Relaxed structures: amorphous SiO2/HfO2 with an oxide layer of 50% Ho and 50% Mo

Each slab has the added oxide between SiO2 below and HfO2 above. Learned potentials melted, quenched and relaxed it. DFT then relaxed only its middle, for up to 12 steps.

A slab (Hf24Ho4Mo4O114Si24), relaxed in r2SCAN:
170
Lattice="10.5 0 0 0 10.5 0 0 0 30" pbc="T T F"
O 1.109 0.936 5.238
O 3.78 10.468 5.159
O 9.047 0.356 5.449
O 6.567 9.819 5.418
O 8.426 7.992 5.576
Si 2.573 0.771 5.919
Si 8.095 9.594 5.95
Si 10.237 1.318 6.073
O 10.096 2.97 6.083
O 6.473 6.124 6.075
Si 5.128 10.182 6.083
O 3.135 2.263 6.257
O 8.878 5.301 6.322
Si 7.968 6.648 6.432
O 5.051 3.951 6.603
O 5.435 1.147 6.765
Si 9.962 4.317 7.045
O 4.681 8.892 6.969
Si 4.541 2.48 7.053
Si 5.628 5.337 7.226
O 0.673 5.413 7.325
O 2.347 10.496 7.354
O 10.433 0.871 7.628
O 8.275 9.634 7.563
O 2.32 7.533 7.744
O 4.578 6.407 7.833
O 7.896 7.128 8.001
Si 3.906 7.888 7.982
Si 0.96 6.769 8.219
O 10.276 7.886 8.207
O 6.603 4.826 8.424
Si 1.273 0.52 8.459
O 9.624 3.639 8.492
Si 8.754 8.41 8.515
O 4.354 2.448 8.66
O 1.888 1.853 9.217
O 4.057 8.733 9.335
Si 3.178 2.713 9.73
O 1.198 6.327 9.749
O 0.989 9.979 9.679
O 2.838 4.29 9.871
Si 9.266 3.296 10.014
Si 6.766 4.944 10.046
O 8.054 8.643 9.953
O 8.508 1.855 10.189
O 8.257 4.463 10.507
O 6.623 6.464 10.498
Si 2.404 5.669 10.635
O 3.655 6.705 10.806
O 5.69 4.067 10.889
Si 3.992 8.291 10.883
Si 7.025 7.915 11.037
O 3.852 2.206 11.133
O 0.05 3.265 11.063
Si 1.247 9.837 11.296
O 5.54 8.559 11.408
O 2.719 9.142 11.539
Si 8.006 1.331 11.67
Si 5.216 2.806 11.796
O 1.126 0.846 11.925
O 6.455 1.747 11.854
O 8.082 10.253 11.935
O 0.001 8.998 11.97
O 1.821 5.465 12.077
Si 0.251 2.152 12.305
O 8.06 7.778 12.305
Si 8.99 9.088 12.623
O 9.201 1.844 12.657
O 4.784 3.181 13.342
Ho 0.315 5.051 13.343
O 0.907 2.98 13.527
O 7.367 3.375 13.821
O 9.049 9.244 14.226
O 9.093 5.192 14.726
O 3.498 7.687 14.686
Mo 6.001 3.332 14.805
O 1.803 5.381 14.896
O 8.463 1.26 15.105
Ho 1.983 2.999 15.584
O 5.73 4.968 15.608
O 0.97 7.967 15.615
Mo 2.428 6.894 15.723
Mo 8.3 10.204 15.697
O 5.708 1.903 15.784
O 6.633 9.66 15.776
O 1.701 1.06 16.154
O 7.717 3.518 16.39
Mo 9.139 4.711 16.431
O 0.146 3.832 16.521
O 3.645 3.856 16.575
O 9.599 9.614 16.939
Si 4.724 4.965 16.973
O 9.206 6.449 16.996
O 4.132 6.471 16.993
O 3.456 9.396 17.367
Ho 5.325 0.034 17.498
Hf 0.057 7.801 17.544
O 7.638 0.712 17.567
O 1.8 6.764 17.575
Hf 2.028 0.249 17.872
O 3.59 1.417 18.23
O 5.721 4.567 18.245
Hf 7.315 2.971 18.359
O 8.72 4.428 18.425
O 0.175 1.102 18.62
O 1.331 8.946 18.793
Ho 3.439 7.685 18.89
O 5.533 8.768 18.948
Hf 8.98 10.495 18.907
O 5.808 1.794 19.164
O 9.408 8.483 19.192
O 0.315 5.564 19.412
O 3.568 5.43 19.632
O 8.495 1.847 19.731
Hf 3.695 1.828 20.179
O 7.243 6.467 20.178
O 2.123 0.605 20.279
Hf 8.973 5.229 20.271
O 2.049 3.177 20.415
O 7.159 3.813 20.38
Hf 5.5 5.154 20.361
Hf 0.471 1.85 20.504
O 7.469 10.129 20.462
Hf 1.806 5.274 20.607
Hf 6.484 8.308 20.563
Hf 0.469 8.553 20.631
O 2.059 7.311 20.725
Hf 6.773 1.479 20.866
O 10.101 10.478 21.036
O 4.872 0.391 21.111
O 4.693 3.429 21.14
O 9.955 3.624 21.132
O 4.905 7.101 21.072
O 9.784 6.995 21.203
O 0.757 1.786 22.727
O 6.01 1.787 22.733
O 0.76 5.282 22.725
O 6.009 5.288 22.733
O 0.759 8.784 22.727
O 6.013 8.784 22.731
O 3.484 1.789 22.929
O 8.73 1.788 22.92
O 3.483 5.29 22.927
O 8.732 5.29 22.92
O 3.482 8.791 22.929
O 8.734 8.787 22.921
Hf 4.598 0.039 23.22
Hf 9.847 0.039 23.209
Hf 4.599 3.541 23.218
Hf 9.847 3.538 23.207
Hf 4.596 7.041 23.219
Hf 9.848 7.038 23.208
Hf 2.011 1.788 24.313
Hf 7.264 1.786 24.315
Hf 2.01 5.286 24.313
Hf 7.266 5.288 24.314
Hf 2.009 8.787 24.314
Hf 7.266 8.785 24.315
O 0.718 0.038 24.682
O 3.158 0.039 24.744
O 5.972 0.037 24.689
O 8.413 0.037 24.736
O 0.717 3.539 24.681
O 3.159 3.539 24.741
O 5.971 3.541 24.69
O 8.412 3.538 24.733
O 0.717 7.038 24.682
O 3.156 7.039 24.742
O 5.97 7.043 24.689
O 8.414 7.037 24.738

A slab (Hf24Ho4Mo4O114Si24), relaxed in r2SCAN:
170
Lattice="10.5 0 0 0 10.5 0 0 0 30" pbc="T T F"
O 0.8 4.905 5.239
O 2.121 7.28 5.222
O 3.674 9.359 5.528
O 4.831 1.484 5.632
O 0.813 2.128 5.584
O 10.127 7.461 5.594
O 3.021 3.514 5.699
Si 0.868 6.426 5.806
O 6.137 9.443 5.863
Si 1.425 3.586 5.987
O 0.05 10.174 5.997
Si 4.831 10.38 6.106
Si 3.241 7.932 6.194
Si 4.372 2.923 6.388
O 5.405 4.219 6.372
O 4.287 6.705 6.379
Si 9.913 8.779 6.547
O 6.742 6.724 6.615
Si 0.687 0.964 6.734
O 8.355 8.876 6.777
Si 6.857 8.357 6.859
Si 5.452 5.758 6.986
O 1.055 6.288 7.425
O 2.126 0.716 7.476
O 1.073 3.748 7.562
O 2.691 8.242 7.712
O 4.603 10.493 7.699
O 4.023 2.496 7.931
O 10.264 1.556 7.957
O 0.096 8.623 8.009
Si 3.498 0.993 8.329
Si 1.317 7.613 8.315
O 6.269 8.581 8.345
O 5.309 5.519 8.592
Si 0.381 2.865 8.717
O 9.831 4.046 9.235
O 3.487 0.745 9.912
O 7.377 4.532 9.882
O 1.43 7.109 9.856
Si 6.244 8.588 9.924
Si 6.136 5.579 9.973
O 0.935 2.249 10.127
O 7.261 9.765 10.342
O 6.658 7.077 10.372
Si 8.842 4.237 10.487
O 4.771 8.941 10.475
O 2.192 9.253 10.919
Si 3.626 9.981 10.915
O 5.113 5.105 11.104
O 9.51 0.302 11.181
O 9.091 2.859 11.328
Si 1.711 7.767 11.315
Si 7.926 10.421 11.647
O 9.016 5.367 11.674
Mo 0.017 1.718 11.799
O 2.857 7.038 12.238
O 0.392 7.849 12.218
O 7.105 1.128 12.297
O 5.177 2.794 12.379
O 1.689 1.134 12.517
O 0.866 3.721 12.457
Si 5.321 4.358 12.517
O 3.912 10.396 12.455
O 8.065 9.233 12.705
O 6.818 4.736 13.098
Si 8.336 5.222 13.165
O 9.847 1.55 13.425
Si 2.898 0.603 13.546
O 4.17 5.034 13.457
Hf 9.445 8.191 13.465
Si 3.178 6.273 13.628
Mo 5.796 1.442 13.738
O 8.46 6.613 13.956
Mo 0.694 4.169 14.121
O 9.337 4.257 14.069
O 1.705 5.706 14.165
O 3.92 1.63 14.254
O 5.926 10.359 14.316
O 2.179 10.24 14.732
O 1.397 2.759 14.818
O 3.727 7.202 14.855
O 6.503 2.458 14.965
O 9.91 9.169 15.075
Ho 0.257 0.851 15.361
O 9.103 2.254 16.184
O 5.342 5.366 16.218
Si 4.694 6.804 16.186
O 5.688 8.097 16.302
O 0.342 4.613 16.371
Ho 2.394 8.851 16.743
Ho 6.439 3.608 16.912
O 7.796 9.658 16.938
O 0.77 7.409 17.089
Hf 9.577 8.672 17.06
O 0.591 10.117 17.078
O 0.999 2.109 17.344
Mo 10.084 3.263 17.288
O 3.607 7.017 17.41
O 8.055 7.342 17.534
Si 6.731 8.447 17.52
O 8.279 4.391 17.639
O 6.287 2.177 18.492
Hf 0.996 5.96 18.556
O 6.029 7.129 18.74
O 6.175 9.494 18.715
O 2.497 9.839 18.732
O 9.536 1.804 18.849
O 2.667 4.652 18.825
O 10.356 4.218 18.905
Hf 0.74 0.46 19.034
Ho 7.676 0.638 19.02
O 5.935 4.698 18.978
O 9.597 9.584 18.954
Hf 7.752 5.871 19.086
Hf 4.245 5.983 19.271
O 9.849 6.786 19.411
O 2.153 7.105 19.645
O 1.114 1.982 20.31
Hf 5.967 3.112 20.343
O 4.214 2.238 20.376
Hf 9.594 3.169 20.535
Hf 2.597 3.395 20.499
Hf 6.039 8.536 20.508
Hf 2.793 8.822 20.504
O 7.702 7.298 20.643
Hf 9.394 8.41 20.596
O 7.764 2.113 20.703
O 8.109 4.647 20.729
O 4.367 7.407 20.661
O 4.301 4.74 20.948
O 0.842 9.673 20.853
O 7.851 9.805 20.927
O 4.45 9.873 20.991
O 0.866 4.545 21.052
O 2.627 3.456 22.596
O 6.124 3.458 22.598
O 9.626 3.452 22.6
O 2.626 8.704 22.612
O 6.125 8.705 22.612
O 9.626 8.701 22.61
O 2.627 0.73 22.799
O 6.129 0.73 22.801
O 9.627 0.725 22.804
O 2.626 5.982 22.797
O 6.132 5.982 22.801
O 9.629 5.98 22.797
Hf 0.877 4.868 23.082
Hf 4.378 4.87 23.082
Hf 7.879 4.868 23.085
Hf 0.878 10.116 23.095
Hf 4.377 10.117 23.095
Hf 7.876 10.116 23.097
Hf 2.628 2.206 24.181
Hf 6.128 2.206 24.182
Hf 9.628 2.201 24.184
Hf 2.628 7.449 24.191
Hf 9.629 7.448 24.191
Hf 6.129 7.451 24.193
O 0.878 1.058 24.613
O 4.378 1.059 24.612
O 7.878 1.057 24.617
O 0.88 3.497 24.552
O 4.374 3.498 24.552
O 7.873 3.495 24.554
O 0.877 6.302 24.613
O 4.377 6.303 24.611
O 7.883 6.302 24.615
O 0.878 8.743 24.567
O 4.376 8.743 24.567
O 7.873 8.742 24.568

A slab (Hf24Ho4Mo4O114Si24), relaxed in r2SCAN:
170
Lattice="10.5 0 0 0 10.5 0 0 0 30" pbc="T T F"
O 8.537 1.519 5.186
O 7.627 9.33 5.222
O 7.318 6.586 5.288
O 9.685 7.836 5.418
O 0.241 3.421 5.529
O 8.149 4.062 5.461
O 1.026 5.926 5.692
Si 9.214 2.897 5.845
O 5.529 4.662 5.833
Si 7.677 0.293 5.917
Si 8.112 7.9 5.853
Si 7.079 5.138 6.023
O 2.837 4.144 6.08
Si 1.261 4.443 6.33
Si 0.442 7.311 6.271
O 6.146 0.677 6.35
O 1.574 8.473 6.537
Si 4.309 4.074 6.759
O 4.557 2.524 7.071
O 8.451 0.153 7.335
O 9.367 2.627 7.443
O 7.882 7.853 7.473
O 7.405 5.312 7.614
Si 5.653 1.527 7.67
O 10.353 6.924 7.722
O 3.285 7.091 7.835
O 0.984 4.418 7.95
Si 2.449 8.462 7.92
Si 8.473 1.536 8.203
O 4.376 4.827 8.193
O 7.002 2.208 8.273
O 3.362 9.729 8.268
Si 7.291 6.694 8.463
O 5.745 7.101 8.611
Si 4.351 6.326 8.769
O 5.011 0.885 9.012
O 1.47 8.444 9.189
Si 0.227 7.422 9.252
Si 3.653 0.185 9.541
Si 0.668 4.509 9.487
O 8.923 1.1 9.659
O 9.622 4.155 9.849
O 2.39 1.139 9.911
O 0.824 6.059 9.928
O 7.875 6.228 9.907
O 9.617 8.15 10.092
O 1.712 3.635 10.325
O 3.912 6.383 10.328
Ho 8.38 9.77 10.546
Si 8.689 5.115 10.749
O 6.425 8.896 10.872
O 3.984 9.915 10.929
Si 2.112 2.253 11.075
O 7.626 4.117 11.504
Si 5.154 9.168 11.748
O 3.456 2.427 11.925
O 9.615 5.817 11.898
Si 3.634 6.483 11.914
O 0.9 1.95 12.14
O 2.024 6.545 12.201
O 4.357 7.896 12.493
O 8.162 10.466 12.518
Si 0.579 5.908 12.637
O 4.353 5.319 12.741
Si 7.762 3.279 12.864
O 6.617 2.077 12.952
O 0.879 4.41 13.133
O 5.582 10.03 13.167
O 9.214 2.86 13.297
Ho 4.571 3.356 13.312
Si 6.97 0.453 13.39
Si 0.365 2.867 13.381
O 0.138 6.973 13.825
O 7.047 4.301 13.981
O 2.336 8.874 14.237
O 10.161 9.824 14.215
O 6.365 7.184 14.418
Mo 0.661 8.543 14.626
O 0.845 2.474 14.835
Ho 4.475 8.525 14.924
O 7.293 0.609 14.972
O 3.583 3.82 15.206
Mo 6.961 5.743 15.152
O 3.91 0.151 15.473
O 3.425 6.552 15.821
O 8.398 6.06 15.949
Si 3.989 5.063 16.13
O 5.648 5.192 16.319
O 6.111 9.2 16.306
O 0.573 8.171 16.393
O 1.368 0.383 16.531
Ho 1.66 3.134 16.645
O 0.971 5.147 16.72
Mo 7.274 0.01 16.762
Mo 2.982 0.078 16.96
O 8.829 1.135 17.218
Hf 1.7 6.759 17.298
O 3.35 8.729 17.25
O 6.199 1.098 17.593
O 3.417 1.786 17.609
O 3.428 4.637 17.594
O 8.301 9.174 17.682
O 0.705 2.813 18.774
O 0.303 7.149 18.91
Hf 9.61 1.49 18.958
O 2.821 6.774 19.077
O 0.386 10.236 19.098
O 3.051 10.303 19.09
O 5.373 6.776 19.159
Hf 9.49 8.748 19.234
O 5.254 3.326 19.294
O 5.467 10.041 19.294
Hf 4.477 1.408 19.382
Hf 4.205 5.101 19.413
Hf 4.08 8.479 19.442
O 8.249 2.608 19.776
O 8.546 0.041 20.017
O 7.802 5.135 20.448
O 7.901 8.204 20.399
O 2.84 1.748 20.609
O 2.657 4.781 20.555
Hf 1.301 3.278 20.677
Hf 6.804 3.436 20.677
Hf 6.701 6.67 20.73
Hf 1.329 6.765 20.652
Hf 1.62 10.384 20.668
Hf 6.817 10.034 20.75
O 2.664 8.538 20.858
O 5.774 1.431 21.077
O 0.253 1.496 21.154
O 0.252 5.031 21.18
O 5.328 5.066 21.205
O 5.398 8.444 21.199
O 0.137 8.486 21.152
O 1.375 3.241 22.829
O 6.623 3.246 22.808
O 1.374 6.746 22.832
O 6.621 6.75 22.811
O 1.375 10.248 22.83
O 6.62 10.257 22.807
O 4.094 3.248 23.012
O 9.348 3.243 23.016
O 4.091 6.75 23.009
O 9.348 6.746 23.019
O 4.091 10.249 23.01
O 9.348 10.245 23.014
Hf 5.211 1.499 23.291
Hf 10.466 1.494 23.311
Hf 5.21 4.999 23.292
Hf 10.463 4.994 23.314
Hf 5.208 8.501 23.29
Hf 10.464 8.497 23.313
Hf 2.63 3.245 24.411
Hf 7.871 3.244 24.397
Hf 2.63 6.747 24.411
Hf 7.871 6.747 24.398
Hf 2.63 10.247 24.412
Hf 7.871 10.248 24.396
O 1.335 1.498 24.788
O 3.779 1.496 24.828
O 6.579 1.503 24.768
O 9.021 1.493 24.83
O 1.333 4.996 24.788
O 3.777 4.998 24.826
O 6.578 5.001 24.765
O 9.017 4.994 24.829
O 1.334 8.498 24.788
O 3.778 8.497 24.828
O 6.579 8.506 24.761
O 9.018 8.497 24.831

A slab (Hf24Ho4Mo4O114Si24), relaxed in r2SCAN:
170
Lattice="10.5 0 0 0 10.5 0 0 0 30" pbc="T T F"
O 0.289 7.352 5.262
O 8.168 8.371 5.261
O 7.539 0.433 5.42
O 5.524 9.154 5.392
O 8.546 5.795 5.47
O 2.95 8.216 5.467
O 7.878 3.098 5.796
Si 9.219 7.242 5.795
Si 7.068 9.426 5.862
O 3.415 0.221 6.122
Si 4.06 9.236 6.121
O 9.895 1.526 6.189
O 10.325 4.081 6.167
Si 1.636 7.568 6.188
Si 8.265 1.59 6.297
O 1.94 2.366 6.316
Si 8.732 4.411 6.288
Si 0.412 2.685 6.732
O 2.099 6.208 6.961
Si 2.875 1.327 7.166
O 9.375 7.399 7.412
O 1.203 8.597 7.378
O 7.112 9.356 7.494
O 4.313 8.902 7.673
O 4.19 2.051 7.812
O 8.316 4.594 7.832
O 7.849 1.303 7.876
O 9.588 9.929 8.126
Si 10.303 8.498 8.176
O 1.874 0.763 8.356
O 0.317 2.795 8.361
O 5.764 4.244 8.361
O 3.12 4.274 8.386
Si 2.657 5.803 8.436
Si 8.041 10.284 8.462
Si 4.426 3.384 8.715
O 3.954 6.67 8.892
Si 7.223 4.564 9.006
Si 4.096 8.266 9.115
Si 0.99 1.729 9.367
O 1.428 5.865 9.481
O 7.392 6.03 9.71
O 10.467 8.042 9.72
O 2.744 8.789 9.866
O 7.75 10.037 10.018
O 5.297 8.677 10.114
O 10.446 0.828 10.215
O 7.505 3.475 10.185
O 4.471 3.063 10.274
O 1.783 2.554 10.545
Si 0.555 6.735 10.508
O 4.808 0.617 11.071
O 9.786 5.891 11.059
Si 8.174 6.251 11.122
O 8.123 7.797 11.528
Si 2.378 8.68 11.455
Si 7.909 9.39 11.514
Si 5.09 9.574 11.467
Si 4.73 2.15 11.563
Si 0.077 0.291 11.737
O 1.579 7.27 11.674
Si 7.383 3.58 11.822
O 1.347 9.826 11.87
O 7.461 5.199 12.146
Si 1.893 2.55 12.171
O 3.798 8.908 12.227
O 9.186 10.138 12.198
O 6.025 2.793 12.278
O 6.488 9.609 12.261
O 3.426 2.217 12.541
O 8.63 2.893 12.533
O 0.614 1.567 12.65
O 1.459 3.797 13.103
Hf 10.041 3.263 13.862
O 7.715 9.134 14.633
O 7.036 3.952 14.904
O 10.423 4.912 14.895
O 2.715 9.279 15.138
O 10.126 2.075 15.31
Ho 2.109 4.594 15.291
O 3.159 6.483 15.541
O 2.741 2.54 15.794
O 0.647 7.655 16.124
Mo 2.385 7.979 16.169
Mo 7.464 8.684 16.238
O 8.058 7.018 16.384
Mo 6.908 3.485 16.535
O 7.393 1.799 16.567
O 5.732 8.824 16.621
Ho 9.903 5.909 16.769
O 4.382 0.649 16.992
O 5.241 3.958 17.138
Ho 9.553 1.324 17.17
Mo 2.89 1.481 17.195
O 1.286 4.7 17.224
O 8.571 9.79 17.247
O 1.357 0.508 17.253
O 8.366 4.317 17.296
O 2.741 8.419 17.933
O 2.96 2.721 18.582
Ho 5.064 9.492 18.671
O 10.079 2.922 18.893
O 6.917 8.206 18.961
O 10.165 8.285 19.034
O 6.807 0.289 19.11
O 10.127 0.309 19.141
O 6.772 3.006 19.054
O 10.101 5.54 19.058
O 3.113 0.178 19.154
Hf 1.36 4.265 19.201
Hf 5.05 4.275 19.234
O 3.219 5.309 19.154
O 6.685 5.501 19.176
Hf 1.344 9.559 19.257
Hf 8.402 4.206 19.49
Hf 8.427 9.448 19.458
O 4.74 7.928 20.267
O 1.64 8.001 20.535
Hf 3.204 1.519 20.639
Hf 6.639 1.576 20.593
O 4.794 2.792 20.566
Hf 3.223 6.704 20.643
Hf 10.194 6.92 20.593
Hf 6.643 6.958 20.552
Hf 10.19 1.673 20.651
O 1.478 2.755 20.664
O 8.461 2.77 20.913
O 8.456 8.015 20.938
O 1.374 0.197 21.044
O 1.356 5.481 20.994
O 4.944 0.319 21.085
O 8.441 0.251 21.095
O 4.968 5.491 21.076
O 8.474 5.517 21.062
O 3.185 1.401 22.729
O 6.682 1.397 22.728
O 10.185 1.395 22.728
O 3.178 6.649 22.724
O 6.684 6.646 22.726
O 10.187 6.646 22.726
O 3.183 4.122 22.919
O 6.685 4.121 22.919
O 10.184 4.118 22.915
O 3.185 9.374 22.92
O 6.684 9.371 22.918
O 10.184 9.37 22.917
Hf 1.433 5.24 23.208
Hf 4.934 5.238 23.207
Hf 8.436 5.237 23.208
Hf 1.435 10.491 23.211
Hf 4.935 10.491 23.212
Hf 8.435 10.488 23.21
Hf 3.183 2.655 24.312
Hf 6.684 2.653 24.311
Hf 10.184 2.654 24.31
Hf 3.182 7.903 24.308
Hf 6.683 7.903 24.307
Hf 10.184 7.902 24.309
O 1.434 1.363 24.683
O 4.935 1.363 24.684
O 8.434 1.362 24.68
O 1.432 3.804 24.737
O 4.933 3.805 24.737
O 8.435 3.804 24.738
O 1.433 6.612 24.681
O 4.93 6.613 24.675
O 8.436 6.612 24.678
O 1.433 9.054 24.738
O 4.934 9.053 24.737
O 8.433 9.053 24.737

A slab (Hf24Ho4Mo4O114Si24), relaxed in r2SCAN:
170
Lattice="10.5 0 0 0 10.5 0 0 0 30" pbc="T T F"
O 8.62 4.161 5.26
O 0.747 5.16 5.418
O 5.714 4.137 5.452
O 2.702 7.331 5.545
O 5.277 7.773 5.731
O 3.892 2.138 5.88
Si 7.195 4.681 5.93
O 7.341 6.293 5.869
Si 10.064 4.243 6.079
Si 2.022 5.938 6.134
O 3.81 9.864 6.057
O 3.202 4.806 6.168
Si 4.367 3.67 6.302
Si 3.845 8.242 6.299
O 0.061 2.708 6.428
O 7.486 8.92 6.518
Si 6.628 7.547 6.585
O 9.301 0.423 6.698
Si 3.911 0.792 6.838
Si 8.727 9.537 7.349
O 9.757 8.275 7.431
O 7.202 4.192 7.468
O 9.688 4.899 7.531
O 1.394 6.51 7.517
Si 9.943 1.676 7.553
O 2.667 0.768 7.848
O 5.21 1.019 7.834
O 4.679 3.568 7.892
O 3.847 7.892 7.903
O 6.277 7.185 8.152
Si 0.535 7.675 8.238
Si 8.517 4.153 8.388
O 8.979 2.593 8.504
O 1.433 8.998 8.481
O 0.371 0.977 8.684
Si 5.148 2.332 8.82
O 8.257 10.079 8.799
Si 1.675 0.043 8.885
Si 4.896 7.31 9.01
O 6.597 2.408 9.507
O 4.253 5.935 9.601
O 0.035 7.11 9.635
O 8.482 4.784 9.902
O 4.172 2.207 10.168
O 5.223 8.207 10.299
Si 8.569 10.205 10.367
O 10.081 9.727 10.545
O 2.054 10.454 10.466
O 1.919 5.736 10.797
O 8.375 1.246 10.964
Si 6.857 1.925 11.04
Si 3.501 5.681 11.034
Si 0.741 6.8 11.046
O 7.672 9.223 11.261
O 10.029 3.341 11.382
Si 9.181 4.769 11.385
Si 0.926 9.716 11.4
O 5.982 0.657 11.55
O 2.11 2.524 11.669
Si 3.811 2.678 11.717
O 3.959 4.295 11.683
O 6.31 6.162 11.689
O 1.264 8.182 11.739
O 10.099 6.003 11.82
Si 5.338 7.494 11.779
O 6.425 3.248 11.889
O 3.873 6.872 12.069
Mo 0.528 2.158 12.351
Si 6.696 9.92 12.384
O 0.62 0.299 12.599
Si 6.589 4.773 12.56
O 8.21 4.701 12.651
O 5.668 8.713 12.776
O 4.154 2.04 13.126
O 7.5 10.496 13.606
O 0.439 2.691 13.914
O 5.917 4.982 13.979
O 0.003 8.087 14.329
O 1.251 5.265 14.509
O 7.713 7.493 14.647
O 5.01 7.132 15.222
Mo 6.611 6.351 15.346
Ho 4.371 1.992 15.369
Ho 8.166 9.745 15.454
O 2.558 3.155 15.7
O 7.535 4.833 15.898
Mo 0.569 7.995 15.936
O 9.137 1.151 15.95
Mo 1.459 4.519 16.015
O 2.277 8.358 16.03
O 6.452 2.166 16.151
Hf 8.369 2.991 16.221
O 3.52 0.343 16.438
O 10.281 3.777 16.367
O 6.287 10.008 16.399
Ho 4.488 8.787 16.649
O 2.759 5.644 16.748
O 10.038 9.229 16.721
O 0.134 6.424 16.827
O 6.667 6.949 17.126
Hf 6.428 1.009 17.904
Ho 10.077 0.769 18.049
O 4.636 2.112 18.12
O 8.244 2.398 18.071
O 1.435 1.964 18.232
Hf 3.018 0.763 18.44
O 1.302 4.531 18.466
O 1.432 9.884 18.451
O 8.075 10.241 18.465
O 4.902 4.737 18.558
O 4.876 10.059 18.564
O 8.337 5.016 18.665
Hf 3.077 5.751 18.703
O 4.299 7.407 18.68
Hf 6.521 5.912 18.849
Hf 10.238 5.869 18.829
O 1.571 6.923 19.428
O 9.65 7.666 19.425
O 6.562 2.128 19.873
O 6.697 7.541 19.931
O 9.985 2.167 19.966
Hf 1.299 3.111 19.967
Hf 4.812 3.178 19.96
Hf 8.294 3.299 19.986
Hf 1.136 8.769 20.027
Hf 8.235 9.009 20.025
Hf 4.926 8.78 20.081
O 3.093 2.003 20.178
O 3.066 4.597 20.445
O 6.547 4.618 20.529
O 10.119 4.677 20.504
O 3.033 9.595 20.486
O 10.023 9.937 20.532
O 6.499 9.947 20.618
O 1.289 3.427 22.163
O 4.788 3.432 22.161
O 8.296 3.427 22.163
O 1.292 8.676 22.171
O 4.791 8.68 22.169
O 8.3 8.675 22.172
O 1.288 0.704 22.366
O 4.79 0.706 22.36
O 8.292 0.702 22.365
O 1.291 5.954 22.364
O 4.792 5.958 22.356
O 8.293 5.955 22.36
Hf 3.042 4.844 22.645
Hf 6.541 4.845 22.644
Hf 10.042 4.842 22.649
Hf 3.038 10.092 22.653
Hf 6.54 10.093 22.653
Hf 10.042 10.09 22.657
Hf 4.789 2.182 23.745
Hf 8.29 2.179 23.749
Hf 1.289 2.181 23.751
Hf 1.292 7.427 23.755
Hf 4.793 7.428 23.751
Hf 8.295 7.426 23.754
O 3.038 3.477 24.119
O 6.538 3.475 24.115
O 10.039 3.475 24.125
O 3.04 8.724 24.127
O 6.543 8.724 24.125
O 10.045 8.722 24.134
O 3.04 1.036 24.175
O 6.538 1.035 24.173
O 10.038 1.034 24.179
O 3.045 6.281 24.172
O 6.542 6.282 24.172
O 10.041 6.28 24.177
